Relaxed structures: P63/mcm Ti5Si3(10-10) on P213 PdGa(100)

2 cells of Ti5Si3(10-10) on 3 of PdGa(100), with [0001] along [010]; the film is strained by −1.4% and −4.2% in the plane and +1.6% along its normal. The learned potential PET-MAD placed the film on the substrate, for up to three pairs of terminations. DFT then relaxed up to 6 Å on each side of the interface, with the rest of the substrate held and the rest of the film rigid, and the same atoms of each slab alone.

The interface (30 Ga, 30 Pd, 24 Si and 40 Ti atoms), relaxed in r2SCAN+rVV10:
124
Lattice="4.8894 0 0 0 14.6683 0 0 0 38.4" pbc="T T F"
Ga 1.675 1.848 7.38
Pd 0.782 4.258 7.433
Ga 1.675 6.737 7.38
Pd 0.782 9.148 7.433
Ga 1.675 11.627 7.38
Pd 0.782 14.037 7.433
Ga 3.239 4.172 8.07
Ga 3.239 9.061 8.07
Ga 3.239 13.95 8.07
Pd 4.151 1.752 8.281
Pd 4.151 6.641 8.281
Pd 4.151 11.531 8.281
Pd 1.731 0.761 9.773
Ga 0.75 3.23 9.764
Pd 1.731 5.651 9.773
Ga 0.75 8.119 9.764
Pd 1.731 10.54 9.773
Ga 0.75 13.009 9.764
Ga 4.113 0.781 10.644
Ga 4.113 5.671 10.644
Ga 4.113 10.56 10.644
Pd 3.151 3.185 10.713
Pd 3.151 8.074 10.713
Pd 3.151 12.964 10.713
Pd 0.696 4.193 12.119
Pd 0.696 9.083 12.119
Pd 0.696 13.972 12.119
Ga 1.677 1.677 12.191
Ga 1.677 6.566 12.191
Ga 1.677 11.456 12.191
Ga 3.188 9.05 13.018
Pd 4.187 1.758 13.138
Ga 3.187 4.121 13.078
Pd 4.191 6.65 13.104
Pd 4.187 11.537 13.082
Ga 3.191 13.94 13.068
Pd 1.766 0.713 14.607
Pd 1.783 5.579 14.56
Pd 1.739 10.461 14.554
Ga 0.776 12.925 14.628
Ga 0.78 3.173 14.744
Ga 0.792 8.123 14.656
Ga 4.242 5.423 15.351
Pd 3.188 8.059 15.422
Ga 4.174 10.41 15.401
Pd 3.15 12.814 15.424
Ga 4.199 0.815 15.503
Pd 3.126 3.09 15.686
Pd 0.613 6.973 16.903
Pd 0.585 13.89 16.955
Ga 3.018 6.681 17.44
Ga 2.992 14.124 17.471
Ga 1.755 2.179 17.632
Pd 1.884 9.553 17.564
Ga 4.242 4.018 17.733
Pd 4.199 11.319 17.717
Pd 4.267 1.419 18.237
Ga 4.341 8.783 18.159
Ga 1.738 12.025 18.164
Pd 1.729 4.794 18.302
Ti 1.759 0.326 19.684
Ti 4.265 5.88 19.684
Ti 1.802 7.696 19.658
Ti 4.253 13.183 19.688
Ti 3.015 10.414 20.05
Ti 0.567 3.098 20.099
Ti 3.002 3.097 20.092
Ti 0.573 10.434 20.099
Si 4.21 0.883 20.634
Si 1.816 5.321 20.661
Si 4.239 8.233 20.661
Si 1.815 12.633 20.657
Si 1.788 1.67 21.931
Si 4.226 4.529 21.924
Si 1.792 9.014 21.92
Si 4.221 11.846 21.924
Ti 0.573 6.766 22.35
Ti 0.564 14.096 22.341
Ti 3.018 6.777 22.355
Ti 3.011 14.099 22.352
Ti 4.232 2.203 22.911
Ti 1.785 3.992 22.925
Ti 4.239 9.533 22.943
Ti 1.78 11.329 22.938
Si 4.235 0.203 24.51
Ti 1.789 1.336 24.506
Ti 4.238 4.859 24.506
Si 1.794 5.994 24.514
Si 4.239 7.53 24.517
Ti 1.794 8.672 24.508
Ti 4.233 12.193 24.504
Si 1.787 13.333 24.514
Ti 4.239 2.174 26.15
Ti 4.239 9.508 26.15
Ti 1.79 4.023 26.155
Ti 1.79 11.358 26.155
Ti 0.569 6.767 26.659
Ti 3.013 6.765 26.659
Ti 0.569 14.101 26.659
Ti 3.013 14.099 26.659
Si 1.794 1.663 27.084
Si 4.237 4.534 27.084
Si 1.794 8.997 27.084
Si 4.237 11.868 27.084
Si 4.235 0.851 28.448
Si 4.235 8.185 28.448
Si 1.789 5.346 28.451
Si 1.789 12.68 28.451
Ti 0.569 3.098 28.885
Ti 3.014 3.099 28.879
Ti 0.569 10.432 28.885
Ti 3.014 10.433 28.879
Ti 1.792 0.375 29.443
Ti 4.234 5.822 29.445
Ti 1.792 7.709 29.443
Ti 4.234 13.156 29.445
Ti 4.238 1.192 30.907
Ti 1.785 5.01 30.908
Ti 4.238 8.526 30.907
Ti 1.785 12.344 30.908
Si 1.797 2.365 31.072
Si 4.226 3.835 31.071
Si 1.797 9.7 31.072
Si 4.226 11.169 31.071

The strained slab of P63/mcm Ti5Si3(10-10) alone (24 Si and 40 Ti atoms), relaxed in r2SCAN+rVV10:
64
Lattice="4.8894 0 0 0 14.6683 0 0 0 25.6" pbc="T T F"
Ti 1.788 0.399 7.12
Ti 4.238 5.743 7.12
Ti 1.792 7.733 7.12
Ti 4.234 13.077 7.12
Ti 0.57 3.07 7.521
Ti 3.014 3.071 7.513
Ti 0.57 10.404 7.516
Ti 3.014 10.406 7.519
Si 4.233 0.834 7.927
Si 1.793 5.308 7.928
Si 4.237 8.168 7.926
Si 1.79 12.642 7.928
Si 1.795 1.659 9.35
Si 4.235 4.484 9.35
Si 1.792 8.993 9.35
Si 4.238 11.818 9.35
Ti 0.57 6.738 9.723
Ti 3.014 6.738 9.724
Ti 0.569 14.074 9.723
Ti 3.014 14.071 9.724
Ti 4.238 2.147 10.3
Ti 1.791 3.995 10.302
Ti 4.237 9.482 10.3
Ti 1.793 11.329 10.301
Si 4.237 0.168 11.9
Ti 1.793 1.307 11.897
Ti 4.236 4.837 11.897
Si 1.791 5.975 11.9
Si 4.237 7.502 11.9
Ti 1.792 8.641 11.897
Ti 4.236 12.171 11.897
Si 1.791 13.31 11.9
Ti 4.239 2.148 13.537
Ti 1.79 3.998 13.542
Ti 4.239 9.482 13.537
Ti 1.79 11.332 13.542
Ti 0.57 6.741 14.046
Ti 3.014 6.74 14.046
Ti 0.57 14.075 14.046
Ti 3.014 14.074 14.046
Si 1.795 1.637 14.471
Si 4.238 4.508 14.471
Si 1.795 8.972 14.471
Si 4.238 11.842 14.471
Si 4.236 0.825 15.835
Si 1.79 5.32 15.838
Si 4.236 8.159 15.835
Si 1.79 12.655 15.838
Ti 0.57 3.072 16.272
Ti 3.014 3.073 16.266
Ti 0.57 10.406 16.272
Ti 3.014 10.408 16.266
Ti 1.793 0.349 16.83
Ti 4.234 5.796 16.832
Ti 1.793 7.684 16.83
Ti 4.234 13.13 16.832
Ti 4.238 1.166 18.294
Ti 1.786 4.984 18.295
Ti 4.238 8.501 18.294
Ti 1.786 12.318 18.295
Si 1.798 2.34 18.459
Si 4.227 3.809 18.458
Si 1.798 9.674 18.459
Si 4.227 11.143 18.458

The interface (30 Ga, 30 Pd, 24 Si and 40 Ti atoms), relaxed in r2SCAN+rVV10:
124
Lattice="4.8894 0 0 0 14.6683 0 0 0 38.4" pbc="T T F"
Ga 1.675 1.848 7.301
Ga 1.675 6.737 7.301
Ga 1.675 11.627 7.301
Pd 0.782 4.258 7.354
Pd 0.782 9.148 7.354
Pd 0.782 14.037 7.354
Ga 3.239 4.172 7.991
Ga 3.239 9.061 7.991
Ga 3.239 13.95 7.991
Pd 4.151 1.752 8.201
Pd 4.151 6.641 8.201
Pd 4.151 11.531 8.201
Pd 1.731 0.761 9.694
Ga 0.75 3.23 9.684
Pd 1.731 5.651 9.694
Ga 0.75 8.119 9.684
Pd 1.731 10.54 9.694
Ga 0.75 13.009 9.684
Ga 4.113 0.781 10.565
Pd 3.151 3.185 10.633
Ga 4.113 5.671 10.565
Pd 3.151 8.074 10.633
Ga 4.113 10.56 10.565
Pd 3.151 12.964 10.633
Pd 0.696 4.193 12.04
Pd 0.696 9.083 12.04
Pd 0.696 13.972 12.04
Ga 1.677 1.677 12.112
Ga 1.677 6.566 12.112
Ga 1.677 11.456 12.112
Pd 4.185 1.756 13.001
Ga 3.199 4.17 12.969
Ga 3.195 9.015 13.019
Pd 4.18 11.522 13.041
Ga 3.188 13.907 12.989
Pd 4.199 6.664 13.083
Pd 1.714 0.707 14.474
Ga 0.739 3.239 14.508
Pd 1.764 5.606 14.496
Pd 1.74 10.48 14.5
Ga 0.783 8.108 14.605
Ga 0.73 12.961 14.555
Ga 4.122 0.741 15.309
Pd 3.138 3.111 15.362
Ga 4.169 5.671 15.428
Ga 4.133 10.51 15.411
Pd 3.106 12.915 15.446
Pd 3.166 8.042 15.557
Pd 0.577 14.01 16.918
Ga 1.579 1.755 16.991
Pd 0.706 4.185 16.954
Ga 1.752 6.567 17.116
Pd 0.743 9.144 17.052
Ga 1.68 11.554 17.086
Ga 3.169 4.141 17.59
Ga 2.99 14.096 17.695
Pd 4.028 1.717 17.8
Pd 4.183 11.578 17.795
Ga 3.216 8.998 17.916
Pd 4.272 6.63 17.969
Si 0.698 8.137 19.442
Si 0.683 0.8 19.452
Si 3.093 5.396 19.664
Si 3.142 12.65 19.663
Ti 1.951 3.054 19.768
Ti 1.915 10.415 19.763
Ti 4.406 3.179 19.949
Ti 4.379 10.358 20.013
Ti 0.708 13.087 20.326
Ti 3.157 0.392 20.395
Ti 0.691 5.816 20.481
Ti 3.12 7.733 20.507
Ti 0.692 1.162 22.039
Si 3.107 2.329 22.035
Si 0.815 3.837 22.049
Ti 0.645 8.516 22.042
Si 0.799 11.203 22.049
Ti 3.231 4.99 22.116
Si 3.043 9.688 22.071
Ti 3.204 12.354 22.125
Ti 3.16 0.359 23.677
Ti 0.735 5.84 23.677
Ti 3.151 7.693 23.684
Ti 0.73 13.178 23.683
Ti 1.947 3.099 24.232
Ti 4.39 3.095 24.188
Ti 1.937 10.443 24.247
Ti 4.381 10.438 24.185
Si 0.719 0.866 24.63
Si 3.167 5.338 24.632
Si 0.719 8.2 24.63
Si 3.167 12.672 24.632
Si 3.165 1.671 26.024
Si 0.719 4.534 26.023
Si 3.165 9.005 26.024
Si 0.719 11.868 26.023
Ti 1.942 6.77 26.428
Ti 4.388 6.771 26.428
Ti 1.942 14.104 26.428
Ti 4.388 14.105 26.428
Ti 0.718 2.169 26.951
Ti 3.164 4.036 26.952
Ti 0.718 9.503 26.951
Ti 3.164 11.37 26.952
Ti 3.165 1.407 28.548
Ti 0.72 4.799 28.548
Ti 3.165 8.742 28.548
Ti 0.72 12.133 28.548
Si 0.719 0.199 28.605
Si 3.166 6.008 28.608
Si 0.719 7.533 28.605
Si 3.166 13.342 28.608
Ti 0.721 2.155 30.267
Ti 3.164 4.056 30.275
Ti 0.721 9.489 30.267
Ti 3.164 11.39 30.275
Ti 1.937 6.771 30.795
Ti 4.389 6.773 30.798
Ti 1.937 14.105 30.795
Ti 4.389 14.108 30.798
Si 3.163 1.67 31.136
Si 0.718 4.538 31.137
Si 3.163 9.005 31.136
Si 0.718 11.873 31.137

The strained slab of P63/mcm Ti5Si3(10-10) alone (24 Si and 40 Ti atoms), relaxed in r2SCAN+rVV10:
64
Lattice="4.8894 0 0 0 14.6683 0 0 0 25.6" pbc="T T F"
Si 0.701 0.862 6.97
Si 3.146 5.331 6.972
Si 0.701 8.197 6.97
Si 3.146 12.666 6.972
Ti 1.923 3.097 7.349
Ti 4.369 3.097 7.35
Ti 1.923 10.431 7.349
Ti 4.369 10.431 7.35
Ti 3.146 0.366 7.88
Ti 0.702 5.828 7.881
Ti 3.146 7.701 7.88
Ti 0.702 13.162 7.881
Si 3.145 2.319 9.512
Si 0.702 3.874 9.512
Si 3.145 9.654 9.512
Si 0.702 11.208 9.512
Ti 0.701 1.185 9.563
Ti 3.146 5.008 9.563
Ti 0.701 8.52 9.563
Ti 3.146 12.342 9.563
Ti 3.145 0.353 11.159
Ti 0.702 5.84 11.159
Ti 3.145 7.687 11.159
Ti 0.702 13.174 11.159
Ti 1.924 3.097 11.681
Ti 4.368 3.096 11.68
Ti 1.924 10.431 11.681
Ti 4.368 10.43 11.68
Si 0.7 0.86 12.104
Si 3.148 5.332 12.105
Si 0.7 8.194 12.104
Si 3.148 12.666 12.105
Si 3.146 1.665 13.498
Si 0.7 4.528 13.497
Si 3.146 8.999 13.498
Si 0.7 11.862 13.497
Ti 1.923 6.764 13.902
Ti 4.369 6.765 13.902
Ti 1.923 14.098 13.902
Ti 4.369 14.099 13.902
Ti 0.7 2.163 14.425
Ti 3.145 4.03 14.425
Ti 0.7 9.497 14.425
Ti 3.145 11.364 14.425
Ti 3.146 1.401 16.021
Ti 0.701 4.793 16.022
Ti 3.146 8.736 16.021
Ti 0.701 12.127 16.022
Si 0.7 0.193 16.078
Si 3.147 6.002 16.081
Si 0.7 7.527 16.078
Si 3.147 13.336 16.081
Ti 0.702 2.149 17.74
Ti 3.145 4.05 17.748
Ti 0.702 9.483 17.74
Ti 3.145 11.384 17.748
Ti 1.919 6.765 18.269
Ti 4.371 6.767 18.271
Ti 1.919 14.099 18.269
Ti 4.371 14.102 18.271
Si 3.144 1.664 18.609
Si 0.699 4.532 18.61
Si 3.144 8.998 18.609
Si 0.699 11.867 18.61

The interface (30 Ga, 30 Pd, 24 Si and 40 Ti atoms), relaxed in r2SCAN+rVV10:
124
Lattice="4.8894 0 0 0 14.6683 0 0 0 38.4" pbc="T T F"
Ga 1.675 1.848 7.416
Ga 1.675 6.737 7.416
Ga 1.675 11.627 7.416
Pd 0.782 4.258 7.469
Pd 0.782 9.148 7.469
Pd 0.782 14.037 7.469
Ga 3.239 4.172 8.106
Ga 3.239 9.061 8.106
Ga 3.239 13.95 8.106
Pd 4.151 1.752 8.317
Pd 4.151 6.641 8.317
Pd 4.151 11.531 8.317
Pd 1.731 0.761 9.809
Ga 0.75 3.23 9.8
Pd 1.731 5.651 9.809
Ga 0.75 8.119 9.8
Pd 1.731 10.54 9.809
Ga 0.75 13.009 9.8
Ga 4.113 0.781 10.68
Pd 3.151 3.185 10.749
Ga 4.113 5.671 10.68
Pd 3.151 8.074 10.749
Ga 4.113 10.56 10.68
Pd 3.151 12.964 10.749
Ga 1.677 1.677 12.227
Pd 0.696 4.193 12.156
Ga 1.677 6.566 12.227
Pd 0.696 9.083 12.156
Ga 1.677 11.456 12.227
Pd 0.696 13.972 12.156
Ga 3.194 4.118 13.138
Ga 3.14 9.017 13.063
Pd 4.191 11.542 13.11
Ga 3.214 13.937 13.109
Pd 4.189 1.743 13.189
Pd 4.168 6.645 13.165
Pd 1.691 5.605 14.589
Ga 0.954 12.999 14.611
Pd 1.856 0.694 14.714
Ga 0.707 3.226 14.658
Ga 0.771 8.061 14.677
Pd 1.722 10.488 14.68
Ga 4.164 10.269 15.251
Ga 4.31 0.666 15.522
Ga 4.075 5.64 15.536
Pd 3.054 3.21 15.634
Pd 3.138 7.995 15.591
Pd 3.432 12.744 15.585
Ga 0.531 11.66 16.985
Pd 0.535 4.24 17.064
Ga 1.776 6.522 17.081
Ga 1.306 1.906 17.234
Ga 2.31 14.212 17.162
Pd 1.156 9.123 17.596
Ga 3.608 9.382 17.651
Pd 3.774 1.695 17.844
Pd 4.387 6.553 18.184
Ga 2.829 4.46 18.275
Pd 4.854 13.645 18.399
Pd 2.518 12.019 18.459
Si 4.843 8.366 19.695
Si 2.337 9.897 19.713
Si 0.055 0.998 19.782
Si 2.548 2.478 19.79
Ti 0.136 3.756 19.762
Ti 2.309 7.114 19.773
Ti 4.832 11.123 19.782
Ti 2.48 14.454 19.856
Ti 4.869 6.367 21.332
Ti 2.48 4.501 21.352
Ti 2.423 11.843 21.393
Ti 0.004 13.689 21.402
Ti 1.185 9.098 21.839
Ti 3.629 9.11 21.815
Ti 1.266 1.768 21.857
Ti 3.709 1.75 21.925
Si 0.036 4.009 22.304
Si 2.427 6.864 22.301
Si 4.87 11.329 22.315
Si 2.444 14.192 22.351
Si 0.041 0.327 23.709
Si 2.447 3.202 23.693
Si 4.868 7.672 23.671
Si 2.437 10.514 23.684
Ti 1.223 5.44 24.111
Ti 3.668 5.431 24.097
Ti 1.223 12.745 24.12
Ti 3.67 12.76 24.121
Ti 0.007 2.692 24.633
Ti 2.43 8.165 24.63
Ti 4.88 10.017 24.639
Ti 2.472 0.846 24.656
Ti 0.003 0.021 26.267
Ti 2.444 3.5 26.266
Si 0 4.661 26.266
Si 2.446 6.193 26.265
Ti 0.003 7.355 26.267
Ti 2.444 10.834 26.266
Si 0 11.995 26.266
Si 2.446 13.527 26.265
Ti 2.447 0.832 27.865
Ti 0.001 2.684 27.86
Ti 2.447 8.166 27.865
Ti 0.001 10.019 27.86
Ti 1.224 5.426 28.436
Ti 3.668 5.428 28.434
Ti 1.224 12.76 28.436
Ti 3.668 12.762 28.434
Si 0.004 0.345 28.807
Si 2.447 3.173 28.807
Si 0.004 7.68 28.807
Si 2.447 10.508 28.807
Si 4.888 3.988 30.252
Si 2.446 6.86 30.259
Si 4.888 11.322 30.252
Si 2.446 14.194 30.259
Ti 1.223 1.76 30.611
Ti 3.667 1.759 30.609
Ti 1.223 9.094 30.611
Ti 3.667 9.093 30.609
Ti 2.442 4.462 31.041
Ti 0.001 6.388 31.037
Ti 2.442 11.796 31.041
Ti 0.001 13.722 31.037

The strained slab of P63/mcm Ti5Si3(10-10) alone (24 Si and 40 Ti atoms), relaxed in r2SCAN+rVV10:
64
Lattice="4.8894 0 0 0 14.6683 0 0 0 25.6" pbc="T T F"
Si 0.072 0.994 7.119
Si 2.374 2.472 7.119
Si 4.816 8.327 7.119
Si 2.52 9.807 7.119
Ti 4.848 3.649 7.273
Ti 2.401 7.152 7.273
Ti 0.045 10.982 7.273
Ti 2.488 14.486 7.273
Ti 2.425 4.458 8.764
Ti 4.87 6.341 8.764
Ti 2.467 11.793 8.764
Ti 0.022 13.675 8.764
Ti 1.224 1.732 9.327
Ti 3.668 1.733 9.278
Ti 1.223 9.067 9.276
Ti 3.668 9.067 9.328
Si 4.874 3.978 9.752
Si 2.428 6.822 9.752
Si 0.019 11.312 9.751
Si 2.463 14.156 9.752
Si 4.878 0.299 11.113
Si 2.458 3.166 11.112
Si 0.014 7.633 11.113
Si 2.433 10.5 11.112
Ti 1.22 5.395 11.539
Ti 3.665 5.405 11.538
Ti 1.226 12.739 11.539
Ti 3.671 12.728 11.538
Ti 2.442 0.812 12.068
Ti 0.004 2.653 12.067
Ti 2.45 8.146 12.068
Ti 4.886 9.988 12.067
Ti 2.444 3.472 13.693
Si 0 4.633 13.693
Si 2.446 6.165 13.692
Ti 0.004 7.327 13.694
Ti 2.444 10.806 13.693
Si 0 11.967 13.693
Si 2.446 13.499 13.692
Ti 0.004 14.661 13.694
Ti 2.447 0.803 15.291
Ti 0.001 2.656 15.287
Ti 2.447 8.137 15.291
Ti 0.001 9.99 15.287
Ti 1.224 5.398 15.863
Ti 3.668 5.4 15.861
Ti 1.224 12.732 15.863
Ti 3.668 12.734 15.861
Si 0.004 0.317 16.234
Si 2.447 3.145 16.233
Si 0.004 7.651 16.234
Si 2.447 10.479 16.233
Si 4.888 3.96 17.679
Si 2.446 6.832 17.686
Si 4.888 11.294 17.679
Si 2.446 14.166 17.686
Ti 1.223 1.732 18.038
Ti 3.667 1.731 18.036
Ti 1.223 9.066 18.038
Ti 3.667 9.065 18.036
Ti 2.443 4.433 18.468
Ti 0.002 6.36 18.464
Ti 2.443 11.767 18.468
Ti 0.002 13.694 18.464
